Relaxed surfaces of AlInZnSe4 (I-4)

Miller indices refer to the conventional cell with roughly a = 5.6 Å, c = 11.2 Å. A slab's termination, or an adsorbate's site, needn't be the most stable one. Unless it was free, the lattice is the bulk crystal's, which may come from another functional.

A (001) slab (6 Al, 6 In, 24 Se and 6 Zn atoms), relaxed in r2SCAN+rVV10 with the first 24 atoms held:
42
Lattice="7.9176 0 0 0 7.9176 0 0 0 31.2199" pbc="T T F"
Se 2.104 0.107 11.504
Se 1.855 3.852 11.504
Se 6.063 4.066 11.504
Se 5.813 7.81 11.504
Zn 5.938 1.979 12.797
Zn 1.979 5.938 12.797
Se 0.107 1.855 14.089
Se 3.852 2.104 14.089
Se 4.066 5.813 14.089
Se 7.81 6.063 14.089
Al 0 0 15.61
In 3.959 0 15.61
In 0 3.959 15.61
Al 3.959 3.959 15.61
Se 6.063 0.107 17.131
Se 5.813 3.852 17.131
Se 2.104 4.066 17.131
Se 1.855 7.81 17.131
Zn 1.979 1.979 18.423
Zn 5.938 5.938 18.423
Se 4.066 1.855 19.716
Se 7.81 2.104 19.716
Se 0.107 5.813 19.716
Se 3.852 6.063 19.716
Zn 5.938 5.938 8.281
Se 3.957 1.737 8.365
Se 0.002 2.222 8.365
Se 0.252 5.915 8.505
Se 3.707 5.961 8.505
Al 3.937 0.062 9.976
In 0.007 0.276 9.986
In 3.952 3.683 9.986
Al 0.022 3.897 9.976
Al 0.062 3.981 21.244
In 3.683 3.966 21.233
In 0.276 7.91 21.233
Al 3.897 7.896 21.244
Se 5.961 4.211 22.714
Se 5.915 7.666 22.714
Zn 5.938 1.979 22.94
Se 1.737 3.96 22.855
Se 2.222 7.916 22.855

A (100) slab (4 Al, 4 In, 16 Se and 4 Zn atoms), relaxed in r2SCAN+rVV10:
28
Lattice="5.5986 0 0 0 11.2532 0 0 0 25.8653" pbc="T T F"
Se 4.368 9.942 6.955
Se 1.472 6.941 7.137
Zn 5.583 8.394 8.286
In 3.185 10.74 8.939
Al 2.403 6.067 8.98
Se 1.419 4.132 9.961
Se 4.342 1.516 10.131
Se 4.147 7.188 10.058
Se 1.247 9.708 10.219
Al 0.057 0.057 11.525
Zn 2.801 2.817 11.541
In 5.537 5.604 11.561
Se 4.248 9.747 12.73
Se 1.542 7.163 12.908
Se 1.257 1.537 12.957
Se 4.15 4.121 13.135
Al 2.742 5.683 14.341
Zn 5.597 8.443 14.324
In 2.861 11.231 14.304
Se 1.552 4.081 15.646
Se 4.056 7.143 15.734
Se 4.251 1.562 15.808
Se 1.38 9.759 15.904
Al 0.396 0.44 16.885
In 5.213 5.114 16.926
Zn 2.815 2.767 17.579
Se 1.327 1.314 18.728
Se 4.03 4.315 18.91

A (103) slab (4 Al, 4 In, 16 Se and 4 Zn atoms), relaxed in r2SCAN+rVV10 with the first 12 atoms held:
28
Lattice="5.5986 0 0 -2.7993 10.1086 0 0 0 26.1309" pbc="T T F"
In 2.799 3.938 10.679
Se 1.236 5.958 11.156
Zn 2.799 7.83 11.458
Se 1.412 9.848 11.662
Al 0 1.613 12.237
Se 4.363 3.612 12.728
Se -1.412 7.25 13.403
In 0 9.396 13.795
Se 1.236 1.307 14.273
Zn 2.799 3.179 14.574
Se 1.412 5.197 14.778
Al 2.799 7.07 15.354
Se 1.228 6.5 7.095
Se 4.424 0.685 7.179
In 2.402 8.563 7.922
Se 4.195 4.319 8.526
Zn -0.246 2.193 8.664
Al 0.011 6.213 9.069
Se -1.238 8.238 9.604
Se 1.434 1.742 10.308
Se 1.6 9.113 15.832
Se 4.196 2.586 16.504
In 0.012 4.779 16.971
Zn -0.254 8.864 17.336
Se -1.564 6.82 17.406
Al 2.417 2.432 18.075
Se 1.575 0.395 18.654
Se 1.458 4.309 19.015

A (001) slab (8 Al, 8 In, 32 Se and 8 Zn atoms), relaxed in r2SCAN+rVV10 with the first 18 atoms held:
56
Lattice="7.9176 0 0 0 7.9176 0 0 0 36.8465" pbc="T T F"
Al 0 0 15.61
In 3.959 0 15.61
In 0 3.959 15.61
Al 3.959 3.959 15.61
Se 6.063 0.107 17.131
Se 5.813 3.852 17.131
Se 2.104 4.066 17.131
Se 1.855 7.81 17.131
Zn 1.979 1.979 18.423
Zn 5.938 5.938 18.423
Se 4.066 1.855 19.716
Se 7.81 2.104 19.716
Se 0.107 5.813 19.716
Se 3.852 6.063 19.716
In 0 0 21.237
Al 3.959 0 21.237
Al 0 3.959 21.237
In 3.959 3.959 21.237
Zn 5.938 5.938 8.346
Se 3.937 1.718 8.373
Se 0.021 2.241 8.373
Se 0.261 5.918 8.512
Se 3.697 5.959 8.512
Al 3.937 0.049 9.992
In 0.058 0.287 9.981
In 3.901 3.672 9.981
Al 0.021 3.909 9.992
Se 6.023 4.084 11.466
Se 5.853 7.792 11.466
Se 2.123 0.116 11.553
Se 1.836 3.843 11.553
Zn 5.938 1.979 12.774
Zn 1.979 5.938 12.811
Se 0.097 1.854 14.089
Se 3.861 2.105 14.089
Se 4.07 5.816 14.091
Se 7.806 6.06 14.091
Se 2.101 0.112 22.755
Se 1.857 3.847 22.755
Se 6.064 4.056 22.758
Se 5.812 7.82 22.758
Zn 1.979 5.938 24.036
Zn 5.938 1.979 24.073
Se 4.075 5.794 25.294
Se 7.801 6.082 25.294
Se 0.125 1.894 25.38
Se 3.834 2.065 25.38
Al 4.008 3.98 26.855
In 7.631 4.017 26.866
In 4.245 7.859 26.866
Al 7.868 7.896 26.855
Se 2 4.22 28.335
Se 1.959 7.656 28.335
Zn 1.979 1.979 28.501
Se 5.677 3.98 28.473
Se 6.199 7.896 28.473
